Relaxed structures from a DFT study of S substituting for Mo at the (103)[010] symmetric tilt grain boundary in C11b MoSi2

They can include metastable forms and reference structures, such as a clean host or a free molecule. Learned potentials proposed many of the starting structures, and made any amorphous part.

A periodic cell (Mo59SSi120), relaxed in r2SCAN with the first 15 atoms held:
180
Lattice="8.0044 6.1925 0 -8.0044 6.1925 0 0 0 24.2458" pbc="T T T"
Si -2.401 2.335 0
Si 0.8 2.334 0
Mo -4.002 4.344 0
Mo -0.8 4.344 0
Mo 2.401 4.343 0
Mo 5.603 4.344 0
Si -5.603 6.363 0
Si -2.401 6.364 0
Si 0.8 6.364 0
Si 4.002 6.364 0
Si 7.204 6.364 0
Si -4.002 8.527 0
Si -0.8 8.527 0
Si 2.401 8.527 0
Mo 0.8 10.536 0
Mo -0.757 1.862 2.016
Si -2.378 3.917 2.015
Si 0.824 3.917 2.015
Si 4.025 3.917 2.016
Si -7.18 5.998 2.014
Si -3.978 5.998 2.013
Si -0.775 5.998 2.013
Si 2.427 5.997 2.014
Si 5.628 5.997 2.014
Mo -5.559 8.055 2.016
Mo -2.356 8.054 2.016
Mo 0.846 8.055 2.015
Mo 4.048 8.055 2.017
Si -0.777 10.11 2.016
Si 2.424 10.11 2.015
Si 0.824 1.439 4.02
Si -3.975 3.523 4.044
Si -0.772 3.524 4.044
Si 2.429 3.524 4.045
Mo -5.578 5.582 4.026
Mo -2.374 5.581 4.029
Mo 0.829 5.581 4.027
Mo 4.03 5.581 4.03
Si -3.978 7.63 4.019
Si -0.772 7.631 4.018
Si 2.43 7.631 4.019
Si 5.629 7.629 4.021
Si -2.374 9.717 4.045
Si 0.828 9.716 4.044
Mo -0.775 11.774 4.031
Mo -2.374 3.096 6.049
Mo 0.826 3.099 6.049
Si 5.63 5.149 6.037
Si -3.982 5.153 6.028
Si -0.767 5.152 6.03
Si 2.427 5.154 6.033
Si -2.374 7.242 6.048
Mo -3.979 9.291 6.045
Mo -0.772 9.291 6.044
Mo 2.429 9.291 6.046
Si 0.83 11.347 6.031
Si -0.772 1.04 6.067
Si -5.582 7.239 6.056
Si 0.835 7.238 6.055
Si 4.029 7.232 6.067
Si -2.375 4.73 8.047
Si -2.373 8.869 8.048
Si 0.834 8.867 8.048
Si -0.772 2.663 8.056
Si 2.423 2.676 8.053
Si -5.595 4.751 8.082
Si 0.844 4.753 8.085
Si 4.019 4.759 8.08
Mo -7.178 6.811 8.066
Mo -3.982 6.811 8.05
Mo -0.765 6.811 8.051
Mo 2.428 6.808 8.067
Mo 5.63 6.798 8.084
Si 4.026 8.855 8.054
Si -0.763 10.953 8.076
Si -2.376 6.326 9.919
Si -4.026 8.521 10.05
Si -0.716 8.528 10.048
Si -2.38 2.276 10.102
Si 0.83 2.279 10.089
Mo -3.978 4.327 10.071
Mo -0.753 4.329 10.081
Mo 2.437 4.344 10.101
Si -5.569 6.404 10.094
Si 0.817 6.402 10.097
Si 4.011 6.39 10.103
Si 7.241 6.389 10.104
Si 2.418 8.473 10.085
Mo -2.36 10.529 10.072
Mo 0.849 10.535 10.086
Mo -0.791 1.861 12.124
Si 4.232 3.67 12.11
Si 0.831 3.83 12.125
Si -2.401 3.885 12.123
Si -4.135 5.862 12.12
Si -0.667 5.863 12.126
Si -7.21 6.007 12.121
Si 2.409 6.006 12.125
Si 5.604 6.024 12.123
S -2.401 7.173 12.122
Mo -5.608 8.043 12.124
Mo 0.807 8.043 12.122
Mo 3.994 8.053 12.122
Si -1.028 9.863 12.136
Si 2.372 10.022 12.12
Si -2.422 2.276 14.144
Si -5.619 6.403 14.149
Si 3.966 6.389 14.142
Si 7.196 6.391 14.143
Mo 0.766 10.536 14.145
Si 0.785 2.281 14.16
Mo -4.048 4.329 14.165
Mo -0.824 4.327 14.175
Mo 2.354 4.343 14.16
Mo 5.563 4.337 14.174
Si 0.767 6.404 14.152
Si -4.086 8.528 14.197
Si -0.776 8.521 14.196
Si 2.373 8.472 14.156
Si -2.426 6.326 14.327
Mo 0.774 0.616 16.179
Si -0.824 2.664 16.192
Si 2.369 2.675 16.197
Si -2.426 4.73 16.199
Si -5.646 4.753 16.161
Si 0.793 4.751 16.164
Si 3.966 4.761 16.17
Mo -4.037 6.812 16.195
Mo -0.82 6.811 16.195
Mo 2.376 6.812 16.18
Mo 5.577 6.798 16.162
Si -2.429 8.869 16.198
Si 0.779 8.868 16.193
Si 3.975 8.856 16.19
Si -0.816 10.951 16.166
Si -0.827 1.04 18.178
Mo -2.428 3.096 18.196
Mo 0.773 3.099 18.2
Mo 3.974 3.099 18.202
Si 5.577 5.15 18.208
Si -4.036 5.153 18.216
Si -0.821 5.153 18.217
Si 2.372 5.155 18.214
Si -5.637 7.238 18.191
Si -2.428 7.242 18.198
Si 0.78 7.239 18.19
Si 3.974 7.233 18.179
Mo -0.824 9.292 18.201
Mo 2.377 9.291 18.197
Si 0.775 11.346 18.213
Si 0.772 1.439 20.227
Si -4.03 3.524 20.201
Si -0.827 3.524 20.202
Si 2.374 3.524 20.202
Mo -5.631 5.582 20.219
Mo -2.428 5.581 20.217
Mo 0.775 5.582 20.22
Mo 3.977 5.582 20.215
Mo 7.177 5.582 20.215
Si -4.03 7.631 20.228
Si -0.825 7.631 20.227
Si 2.377 7.631 20.226
Si 5.577 7.629 20.224
Si -2.428 9.717 20.201
Si 0.773 9.716 20.201
Mo -0.846 1.863 22.229
Mo 2.356 1.862 22.23
Si -2.424 3.917 22.23
Si 0.777 3.917 22.231
Si 3.979 3.917 22.23
Si -7.229 5.997 22.232
Si -4.027 5.998 22.233
Si -0.825 5.998 22.233
Si 2.377 5.998 22.232
Si 5.579 5.997 22.232
Mo -2.447 8.054 22.229
Mo 0.755 8.055 22.23
Mo 3.958 8.055 22.23
Si -0.824 10.11 22.23
Si 2.378 10.11 22.231

A periodic cell (Mo59SSi120), relaxed in r2SCAN with the first 15 atoms held:
180
Lattice="8.0044 6.1925 0 -8.0044 6.1925 0 0 0 24.2458" pbc="T T T"
Si -2.401 2.335 0
Si 0.8 2.334 0
Mo -4.002 4.344 0
Mo -0.8 4.344 0
Mo 2.401 4.343 0
Mo 5.603 4.344 0
Si -5.603 6.363 0
Si -2.401 6.364 0
Si 0.8 6.364 0
Si 4.002 6.364 0
Si 7.204 6.364 0
Si -4.002 8.527 0
Si -0.8 8.527 0
Si 2.401 8.527 0
Mo 0.8 10.536 0
Mo -0.804 1.86 2.025
Mo 2.397 1.859 2.02
Si -2.403 3.916 2.018
Si 0.798 3.915 2.016
Si 4 3.915 2.015
Si -7.206 5.996 2.016
Si -4.003 5.996 2.014
Si -0.801 5.996 2.015
Si 2.402 5.996 2.016
Si 5.602 5.997 2.016
Mo -2.404 8.051 2.023
Mo 0.799 8.052 2.021
Mo 4 8.052 2.024
Si -0.802 10.108 2.016
Si 2.401 10.107 2.016
Si 0.796 1.432 4.023
Si 2.399 3.517 4.042
Mo -5.603 5.577 4.038
Mo -2.402 5.574 4.044
Mo 0.798 5.577 4.038
Mo 4.001 5.575 4.04
Mo 7.203 5.575 4.04
Si -4.003 7.625 4.02
Si -0.802 7.625 4.02
Si 2.403 7.625 4.023
Si 5.602 7.625 4.026
Si -2.402 9.713 4.043
Si 0.801 9.71 4.043
Si -4.002 3.515 4.051
Si -0.802 3.515 4.051
Si -4 5.146 6.038
Si -0.805 5.147 6.038
Si 2.39 5.143 6.026
Si 5.602 5.134 6.049
Si 0.81 11.336 6.026
Si -0.806 1.026 6.081
Mo -2.402 3.077 6.074
Mo 0.797 3.087 6.056
Si -5.601 7.232 6.058
Si -2.402 7.234 6.077
Si 0.798 7.232 6.059
Si 4.007 7.218 6.081
Mo -4.01 9.28 6.057
Mo -0.794 9.28 6.057
Mo 2.403 9.28 6.056
Si 3.91 4.716 8.04
Si -0.71 10.908 8.04
Si -0.792 2.673 8.06
Si 2.394 2.652 8.06
Si -5.589 4.76 8.07
Si -2.402 4.75 8.087
Si 0.785 4.759 8.07
Mo -7.201 6.802 8.084
Mo -4.002 6.807 8.08
Mo -0.802 6.807 8.081
Mo 2.397 6.803 8.084
Mo 5.603 6.761 8.113
Si 0.806 8.844 8.061
Si -2.402 8.86 8.064
Si 3.992 8.866 8.06
Si -2.402 2.322 10.105
Si 0.834 2.327 10.102
Mo -4.015 4.334 10.086
Mo -0.788 4.334 10.085
Mo 2.379 4.327 10.114
S 5.602 5.22 10.13
Si -5.569 6.416 10.103
Si -2.403 6.39 10.108
Si 0.764 6.417 10.104
Si 3.812 6.502 10.126
Si 7.392 6.503 10.125
Si -3.945 8.53 10.106
Si -0.859 8.53 10.107
Si 2.367 8.52 10.103
Mo 0.821 10.518 10.115
Mo -0.785 1.881 12.123
Si 3.917 3.828 12.146
Si -2.403 3.884 12.129
Si 0.813 3.884 12.146
Si -4.006 6.008 12.123
Si -0.799 6.008 12.123
Mo -5.619 8.032 12.133
Mo -2.403 8.009 12.126
Mo 0.814 8.032 12.133
Mo 3.984 8.074 12.123
Si -0.719 10.021 12.146
Si 2.385 10.077 12.147
Si -7.209 5.999 12.158
Si 2.403 6 12.158
Si 5.602 6.187 12.258
Mo 5.601 4.368 13.997
Si -2.403 6.385 14.142
Si -4.008 8.462 14.141
Si -0.799 8.462 14.141
Si -2.403 2.294 14.161
Si 0.805 2.286 14.159
Mo -4.011 4.335 14.152
Mo -0.799 4.335 14.152
Mo 2.401 4.331 14.187
Si -5.6 6.391 14.165
Si 0.794 6.39 14.165
Si 3.958 6.406 14.181
Si 7.246 6.406 14.181
Si 2.393 8.478 14.159
Mo 0.795 10.523 14.188
Mo 0.798 0.618 16.174
Si -0.798 2.676 16.192
Si 2.4 2.672 16.193
Si -5.6 4.759 16.173
Si -2.403 4.761 16.164
Si 0.794 4.759 16.173
Si 3.998 4.757 16.163
Mo -4 6.816 16.164
Mo -0.807 6.815 16.164
Mo 2.4 6.81 16.173
Mo 5.601 6.797 16.159
Si -2.403 8.867 16.178
Si 0.799 8.864 16.193
Si 3.997 8.869 16.192
Si -0.8 10.95 16.164
Si -0.803 1.046 18.181
Mo -2.403 3.098 18.186
Mo 0.798 3.1 18.192
Mo 4.006 3.101 18.181
Si -4.002 5.156 18.21
Si -0.803 5.156 18.21
Si 2.4 5.154 18.21
Si 5.602 5.157 18.208
Si -5.602 7.24 18.181
Si -2.403 7.239 18.179
Si 0.797 7.24 18.182
Si 4.002 7.239 18.181
Mo -0.808 9.294 18.181
Mo 2.4 9.292 18.193
Si 0.799 11.347 18.21
Si 0.8 1.441 20.222
Si -4.003 3.526 20.198
Si -0.801 3.526 20.198
Si 2.402 3.526 20.197
Mo -5.603 5.584 20.209
Mo -2.402 5.584 20.208
Mo 0.799 5.584 20.21
Mo 4.002 5.583 20.209
Mo 7.202 5.583 20.209
Si -4.002 7.634 20.222
Si -0.801 7.634 20.222
Si 2.401 7.633 20.222
Si 5.603 7.634 20.222
Si -2.402 9.72 20.198
Si 0.799 9.719 20.197
Mo -0.799 1.864 22.225
Mo 2.403 1.864 22.224
Si -2.401 3.919 22.228
Si 0.801 3.919 22.228
Si 4.002 3.919 22.228
Si -7.204 6.001 22.23
Si -4.003 6 22.23
Si -0.8 6 22.23
Si 2.401 6 22.23
Si 5.603 6.001 22.23
Mo -2.401 8.057 22.224
Mo 0.801 8.057 22.225
Mo 4.003 8.057 22.225
Si -0.8 10.112 22.228
Si 2.401 10.111 22.228

A periodic cell (Mo59SSi120), relaxed in r2SCAN with the first 15 atoms held:
180
Lattice="8.0044 6.1925 0 -8.0044 6.1925 0 0 0 24.2458" pbc="T T T"
Si -2.401 2.335 0
Si 0.8 2.334 0
Mo -4.002 4.344 0
Mo -0.8 4.344 0
Mo 2.401 4.343 0
Mo 5.603 4.344 0
Si -5.603 6.363 0
Si -2.401 6.364 0
Si 0.8 6.364 0
Si 4.002 6.364 0
Si 7.204 6.364 0
Si -4.002 8.527 0
Si -0.8 8.527 0
Si 2.401 8.527 0
Mo 0.8 10.536 0
Mo -0.784 1.858 2.024
Si -2.394 3.913 2.014
Si 0.808 3.915 2.016
Si 4.009 3.916 2.017
Si -7.197 5.996 2.016
Si -3.994 5.996 2.015
Si -0.792 5.996 2.015
Si 2.411 5.996 2.016
Si 5.611 5.997 2.016
Mo -5.584 8.053 2.025
Mo -2.386 8.053 2.03
Mo 0.813 8.053 2.025
Mo 4.017 8.051 2.024
Si -0.793 10.108 2.017
Si 2.409 10.108 2.016
Si 0.811 1.434 4.022
Si -3.994 3.514 4.048
Si -0.791 3.514 4.048
Mo -5.593 5.577 4.038
Mo -2.393 5.574 4.037
Mo 0.806 5.577 4.038
Mo 4.008 5.574 4.04
Si -3.999 7.63 4.026
Si -0.788 7.63 4.026
Si 2.406 7.626 4.023
Si 5.611 7.622 4.026
Mo -0.791 11.766 4.04
Si 2.408 3.522 4.051
Si -2.393 9.72 4.053
Si 0.811 9.714 4.051
Si -4 5.13 6.036
Si -0.789 5.13 6.036
Si 2.405 5.152 6.038
Si -2.393 7.178 6.035
Si 0.811 11.344 6.038
Si -0.784 1.039 6.066
Mo -2.394 3.073 6.063
Mo 0.813 3.09 6.056
Si 5.61 5.155 6.053
Si -5.6 7.225 6.077
Si 0.813 7.225 6.077
Si 4.001 7.232 6.065
Mo -3.985 9.291 6.092
Mo -0.804 9.291 6.092
Mo 2.403 9.283 6.057
Si -2.396 8.7 7.944
Si -0.787 2.657 8.065
Si 2.408 2.68 8.067
Si -5.595 4.739 8.072
Si -2.395 4.727 8.084
Si 0.805 4.739 8.072
Si 3.95 4.828 8.079
Mo -7.18 6.808 8.076
Mo -4.008 6.77 8.085
Mo -0.782 6.771 8.086
Mo 2.39 6.809 8.076
Mo 5.61 6.803 8.077
Si 4.002 8.849 8.066
Si 0.806 8.873 8.067
Si -0.736 11.021 8.079
S -2.396 9.658 10.015
Si 0.765 2.237 10.111
Si -2.396 2.277 10.1
Mo -4.005 4.319 10.089
Mo -0.78 4.319 10.088
Mo 2.382 4.334 10.113
Si -5.634 6.327 10.113
Si -2.397 6.343 10.109
Si 0.842 6.327 10.112
Si 4.094 6.31 10.129
Si 7.121 6.31 10.13
Si -4.183 8.339 10.096
Si -0.611 8.339 10.095
Si 2.447 8.431 10.111
Mo 0.834 10.527 10.115
Mo -0.8 1.865 12.134
Si -2.401 3.868 12.125
Si 0.786 3.861 12.141
Si -7.2 6.024 12.139
Si -4.002 6.004 12.128
Si -0.8 6.005 12.127
Si 2.398 6.026 12.137
Si 5.604 6.051 12.085
Mo -5.609 8.035 12.125
Mo -2.401 8.033 12.097
Mo 0.806 8.036 12.126
Mo 4.004 8.057 12.134
Si 2.416 10.054 12.142
Si 3.882 3.898 12.196
Si -0.682 10.092 12.196
Mo 5.599 4.341 14.044
Si -2.406 6.392 14.143
Si 4.003 6.4 14.147
Si 7.197 6.399 14.148
Si -4.011 8.46 14.142
Si -0.799 8.461 14.142
Si -2.406 2.283 14.152
Si 0.782 2.282 14.162
Mo -4.01 4.339 14.153
Mo -0.808 4.339 14.151
Mo 2.39 4.328 14.178
Si -5.607 6.386 14.157
Si 0.796 6.387 14.156
Si 2.411 8.474 14.162
Mo 0.799 10.52 14.182
Si -0.807 2.671 16.188
Si 2.394 2.67 16.189
Si -5.596 4.761 16.173
Si -2.407 4.759 16.165
Si 0.782 4.761 16.173
Si 3.992 4.755 16.158
Mo -7.209 6.806 16.163
Mo -4.003 6.814 16.161
Mo -0.811 6.814 16.161
Mo 2.394 6.804 16.163
Mo 5.597 6.794 16.157
Si -2.407 8.871 16.177
Si 0.796 8.863 16.189
Si 3.997 8.864 16.189
Si -0.801 10.947 16.158
Si -0.808 1.043 18.175
Mo -2.408 3.095 18.185
Mo 0.792 3.097 18.189
Mo 3.998 3.099 18.181
Si -4.007 5.155 18.209
Si -0.809 5.155 18.209
Si 2.395 5.152 18.206
Si 5.596 5.154 18.205
Si -5.61 7.237 18.176
Si -2.408 7.238 18.175
Si 0.794 7.237 18.176
Si 3.996 7.235 18.175
Mo -0.81 9.292 18.182
Mo 2.396 9.29 18.19
Si 0.793 11.344 18.206
Si 0.793 1.439 20.22
Si -4.01 3.524 20.196
Si -0.808 3.524 20.196
Si 2.393 3.525 20.195
Mo -5.61 5.582 20.208
Mo -2.409 5.583 20.208
Mo 0.793 5.582 20.208
Mo 3.995 5.581 20.207
Mo 7.196 5.581 20.207
Si -4.01 7.632 20.22
Si -0.808 7.632 20.219
Si 2.394 7.632 20.22
Si 5.596 7.631 20.219
Si -2.409 9.718 20.195
Si 0.792 9.717 20.195
Mo -0.816 1.863 22.224
Mo 2.385 1.863 22.224
Si -2.409 3.918 22.227
Si 0.793 3.918 22.226
Si 3.994 3.918 22.227
Si -7.212 5.999 22.228
Si -4.011 5.999 22.228
Si -0.808 5.999 22.228
Si 2.394 5.999 22.228
Si 5.595 6 22.228
Mo -2.417 8.055 22.226
Mo 0.784 8.055 22.224
Mo 3.987 8.055 22.224
Si -0.808 10.111 22.227
Si 2.394 10.11 22.226

A periodic cell (Mo59SSi120), relaxed in r2SCAN with the first 15 atoms held:
180
Lattice="8.0044 6.1925 0 -8.0044 6.1925 0 0 0 24.2458" pbc="T T T"
Si -2.401 2.335 0
Si 0.8 2.334 0
Mo -4.002 4.344 0
Mo -0.8 4.344 0
Mo 2.401 4.343 0
Mo 5.603 4.344 0
Si -5.603 6.363 0
Si -2.401 6.364 0
Si 0.8 6.364 0
Si 4.002 6.364 0
Si 7.204 6.364 0
Si -4.002 8.527 0
Si -0.8 8.527 0
Si 2.401 8.527 0
Mo 0.8 10.536 0
Mo -0.759 1.864 2.02
Si -2.38 3.918 2.018
Si 0.822 3.917 2.017
Si 4.022 3.918 2.015
Si -7.181 5.999 2.013
Si -3.978 5.999 2.014
Si -0.777 5.997 2.016
Si 2.423 5.998 2.014
Si 5.625 6 2.012
Mo -5.559 8.055 2.016
Mo -2.359 8.055 2.02
Mo 0.841 8.055 2.015
Mo 4.043 8.055 2.019
Si -0.779 10.11 2.013
Si 2.423 10.11 2.015
Si 0.828 1.442 4.018
Si -3.98 3.524 4.047
Si -0.775 3.524 4.049
Si 2.43 3.526 4.048
Mo -5.577 5.584 4.032
Mo -2.379 5.582 4.038
Mo 0.824 5.58 4.035
Mo 4.024 5.582 4.027
Si -3.976 7.634 4.022
Si -0.779 7.629 4.019
Si 2.421 7.63 4.02
Si 5.624 7.632 4.019
Si -2.377 9.721 4.039
Si 0.824 9.716 4.04
Mo -0.774 11.776 4.025
Si -0.771 1.049 6.049
Si -0.778 5.148 6.037
Si -3.98 5.152 6.04
Si 5.612 5.165 6.023
Mo -0.783 9.295 6.049
Mo 2.421 9.292 6.044
Si 0.832 11.347 6.02
Mo -2.382 3.091 6.06
Mo 0.83 3.096 6.053
Si 2.44 5.147 6.051
Si -5.566 7.243 6.058
Si -2.378 7.239 6.075
Si 0.818 7.236 6.058
Si 4.014 7.238 6.058
Mo -3.972 9.293 6.061
Si -0.772 2.691 8.049
Mo 5.614 6.831 8.048
Si 0.809 8.859 8.048
Si -0.761 10.974 7.986
Si 2.442 2.681 8.056
Si -5.597 4.755 8.079
Si -2.386 4.752 8.086
Si 0.826 4.76 8.071
Si 4.075 4.753 8.148
Mo -7.174 6.82 8.071
Mo -3.978 6.805 8.078
Mo -0.786 6.791 8.078
Mo 2.403 6.816 8.066
Si -2.375 8.859 8.071
Si 4.005 8.873 8.055
Si 3.946 6.441 10.037
Si 7.317 6.623 10.021
Mo 0.809 10.519 10.048
Si -2.395 2.282 10.092
Si 0.888 2.331 10.104
Mo -3.994 4.326 10.095
Mo -0.744 4.328 10.094
Mo 2.454 4.347 10.106
Si -5.555 6.415 10.092
Si -2.401 6.369 10.11
Si 0.809 6.393 10.095
Si -0.792 8.391 10.104
Si -3.906 8.533 10.105
Si 2.382 8.479 10.094
S -1.715 10.988 10.549
Mo -0.784 1.869 12.126
Si -2.407 3.862 12.126
Si 0.805 3.871 12.144
Si -7.187 6.022 12.133
Si -4.017 5.992 12.131
Si -0.806 5.991 12.128
Si 2.405 6.005 12.129
Mo -5.609 8.032 12.133
Mo -2.409 7.99 12.145
Mo 0.789 8.043 12.133
Mo 3.997 8.035 12.113
Si 2.386 10.056 12.126
Si 3.95 3.847 12.153
Si 5.606 6.118 12.306
Si -0.788 9.976 12.268
Mo 5.542 4.333 14.14
Si -2.421 2.278 14.162
Si 0.787 2.271 14.161
Mo -4.039 4.317 14.162
Mo -0.838 4.321 14.161
Mo 2.358 4.322 14.168
Si -5.621 6.377 14.16
Si -2.431 6.366 14.152
Si 0.775 6.376 14.153
Si 3.937 6.392 14.191
Si 7.214 6.389 14.184
Si -0.831 8.427 14.188
Si -4.033 8.452 14.157
Si 2.381 8.47 14.152
Mo 0.766 10.517 14.166
Mo 0.776 0.606 16.177
Si -0.825 2.665 16.195
Si 2.373 2.663 16.195
Si -2.427 4.748 16.168
Si 0.769 4.75 16.172
Si 3.971 4.747 16.175
Si -5.621 4.75 16.176
Mo -4.029 6.799 16.175
Mo -0.828 6.801 16.177
Mo 2.372 6.801 16.171
Mo 5.576 6.795 16.175
Si -2.434 8.858 16.198
Si 0.778 8.859 16.196
Si 3.976 8.858 16.194
Si -0.829 10.939 16.175
Si -0.829 1.039 18.184
Mo -2.428 3.092 18.194
Mo 0.774 3.092 18.196
Mo 3.975 3.093 18.193
Si -4.029 5.147 18.213
Si -0.829 5.146 18.214
Si 2.371 5.148 18.214
Si 5.575 5.149 18.214
Si -5.629 7.231 18.186
Si -2.43 7.23 18.185
Si 0.77 7.232 18.186
Si 3.975 7.232 18.184
Mo -0.828 9.284 18.194
Mo 2.375 9.283 18.195
Si 0.773 11.339 18.213
Si 0.774 1.435 20.224
Si -4.029 3.52 20.201
Si -0.828 3.52 20.201
Si 2.373 3.521 20.202
Mo -5.629 5.578 20.214
Mo -2.428 5.578 20.214
Mo 0.773 5.577 20.214
Mo 3.975 5.577 20.213
Mo 7.177 5.577 20.214
Si -4.029 7.628 20.226
Si -0.827 7.628 20.226
Si 2.375 7.628 20.225
Si 5.577 7.628 20.224
Si -2.429 9.713 20.201
Si 0.773 9.713 20.201
Mo -0.844 1.86 22.228
Mo 2.357 1.86 22.227
Si -2.424 3.916 22.23
Si 0.778 3.916 22.23
Si 3.979 3.916 22.23
Si -7.228 5.997 22.232
Si -4.027 5.996 22.232
Si -0.824 5.996 22.232
Si 2.377 5.996 22.232
Si 5.579 5.996 22.231
Mo -2.446 8.053 22.229
Mo 0.757 8.053 22.227
Mo 3.958 8.053 22.228
Si -0.823 10.109 22.23
Si 2.378 10.108 22.23

A slab (Mo59SSi120), relaxed in r2SCAN with the first 15 atoms held:
180
Lattice="8.0044 6.1925 0 -8.0044 6.1925 0 0 0 35.27" pbc="T T F"
Si -2.403 2.334 18.648
Si 0.799 2.334 18.648
Mo -4.004 4.343 18.646
Mo -0.802 4.343 18.646
Mo 2.4 4.343 18.646
Mo 5.601 4.343 18.646
Si -5.604 6.364 18.648
Si -2.403 6.364 18.648
Si 0.799 6.364 18.648
Si 4 6.364 18.648
Si 7.202 6.364 18.648
Si -4.004 8.526 18.648
Si -0.802 8.526 18.648
Si 2.4 8.526 18.648
Mo 0.799 10.535 18.646
Si -2.401 3.867 6.497
Si 0.801 3.867 6.497
Si 4.003 3.867 6.497
Si -0.8 10.06 6.497
Si 2.402 10.06 6.497
Mo -0.797 1.835 6.613
Si -7.204 6.068 6.578
Si -4.003 6.068 6.578
Si -0.801 6.068 6.578
Si 2.401 6.069 6.578
Si 5.603 6.069 6.579
Mo -5.6 8.027 6.613
Mo -2.398 8.027 6.613
Mo 0.804 8.027 6.613
Mo 4.006 8.027 6.613
Si -2.401 2.271 8.514
Si 0.801 2.271 8.514
Mo -4.004 4.356 8.53
Mo -0.802 4.356 8.53
Mo 2.4 4.356 8.53
Mo 5.602 4.356 8.53
Si -5.603 6.413 8.541
Si -2.401 6.413 8.541
Si 0.801 6.413 8.541
Si 4.002 6.413 8.541
Si 7.204 6.413 8.541
Si -4.001 8.464 8.514
Si -0.8 8.464 8.514
Si 2.402 8.464 8.514
Mo 0.799 10.548 8.53
Si -5.603 4.768 10.541
Si -2.402 4.768 10.541
Si 0.8 4.768 10.541
Si 4.002 4.768 10.541
Si -0.801 10.96 10.541
Mo 0.8 0.631 10.582
Si -0.801 2.689 10.564
Si 2.401 2.689 10.564
Mo -4.003 6.824 10.582
Mo -0.801 6.824 10.582
Mo 2.401 6.824 10.582
Mo 5.603 6.824 10.582
Si -2.402 8.881 10.564
Si 0.8 8.881 10.564
Si 4.002 8.881 10.564
Si -0.801 1.048 12.57
Mo -2.402 3.104 12.588
Mo 0.8 3.104 12.588
Mo 4.002 3.104 12.588
Si -4.003 5.161 12.593
Si -0.801 5.161 12.593
Si 2.401 5.161 12.593
Si 5.602 5.161 12.593
Si -5.604 7.24 12.569
Si -2.402 7.24 12.57
Si 0.8 7.24 12.569
Si 4.002 7.24 12.57
Mo -0.801 9.297 12.588
Mo 2.401 9.297 12.588
Si 0.8 11.353 12.593
Si 0.799 1.442 14.616
Si -4.003 3.527 14.589
Si -0.801 3.527 14.589
Si 2.401 3.527 14.589
Mo -5.604 5.584 14.612
Mo -2.402 5.584 14.613
Mo 0.8 5.584 14.612
Mo 4.002 5.584 14.613
Mo 7.203 5.584 14.613
Si -4.003 7.635 14.616
Si -0.801 7.635 14.616
Si 2.401 7.635 14.616
Si 5.602 7.635 14.616
Si -2.402 9.72 14.59
Si 0.8 9.72 14.589
Mo -0.801 1.863 16.63
Mo 2.401 1.863 16.629
Si -2.402 3.919 16.626
Si 0.8 3.919 16.626
Si 4.001 3.919 16.626
Si -7.205 5.997 16.628
Si -4.003 5.997 16.628
Si -0.801 5.997 16.628
Si 2.401 5.997 16.628
Si 5.602 5.997 16.628
Mo -2.402 8.055 16.631
Mo 0.8 8.056 16.629
Mo 4.001 8.056 16.63
Si -0.801 10.111 16.626
Si 2.4 10.111 16.626
Mo -0.804 1.862 20.66
Mo 2.399 1.864 20.66
Si -2.404 3.921 20.666
Si 0.799 3.92 20.669
Si 4 3.919 20.67
Si -7.208 5.997 20.67
Si -4.006 5.998 20.669
Si -0.801 5.998 20.669
Si 2.401 5.997 20.67
Si 5.601 5.996 20.669
Mo -2.405 8.057 20.665
Mo 0.797 8.056 20.66
Mo 4 8.054 20.661
Si -0.803 10.111 20.67
Si 2.398 10.112 20.669
Si 0.798 1.441 22.68
Si -4.002 3.523 22.699
Si -0.805 3.523 22.699
Si 2.404 3.528 22.707
Mo -5.606 5.588 22.682
Mo -2.404 5.589 22.679
Mo 0.798 5.588 22.682
Mo 4.002 5.582 22.686
Mo 7.2 5.581 22.685
Si -4.002 7.638 22.684
Si -0.805 7.638 22.684
Si 2.399 7.633 22.68
Si 5.601 7.63 22.683
Si -2.404 9.723 22.707
Si 0.793 9.72 22.707
Si -0.8 1.04 24.736
Mo -2.404 3.095 24.686
Mo 0.799 3.111 24.677
Mo 4.008 3.116 24.712
Si -4.004 5.17 24.692
Si -0.804 5.17 24.693
Si 2.415 5.16 24.723
Si 5.601 5.165 24.729
Si -5.603 7.248 24.723
Si 0.796 7.247 24.723
Si 3.998 7.233 24.736
Si -2.404 7.257 24.742
Mo -0.811 9.308 24.713
Mo 2.398 9.304 24.677
Si 0.782 11.353 24.723
Mo 0.818 0.645 26.73
Si -0.785 2.695 26.715
Si 2.371 2.72 26.699
Si -2.404 4.73 26.709
Si -5.595 4.772 26.73
Si 0.788 4.772 26.73
Mo -3.993 6.847 26.733
Mo -0.813 6.848 26.734
Mo 2.38 6.837 26.729
Si 0.827 8.911 26.699
Si 3.982 8.888 26.715
Mo 5.601 6.819 26.77
Si -2.404 8.865 26.775
Si 4.064 4.732 26.868
Si -0.866 10.925 26.867
Si -2.404 2.353 28.643
Mo -4.007 4.301 28.629
Mo -0.801 4.301 28.629
Si 0.749 2.326 28.713
Mo 2.326 4.345 28.651
Si -2.404 6.253 28.727
Si 2.448 8.517 28.715
Mo 0.87 10.537 28.652
Si 3.875 6.35 28.774
Si 7.326 6.349 28.77
Si -5.543 6.369 28.807
Si 0.74 6.37 28.806
Si -4.208 8.501 28.77
Si -0.604 8.503 28.767
S -2.404 8.002 30.152
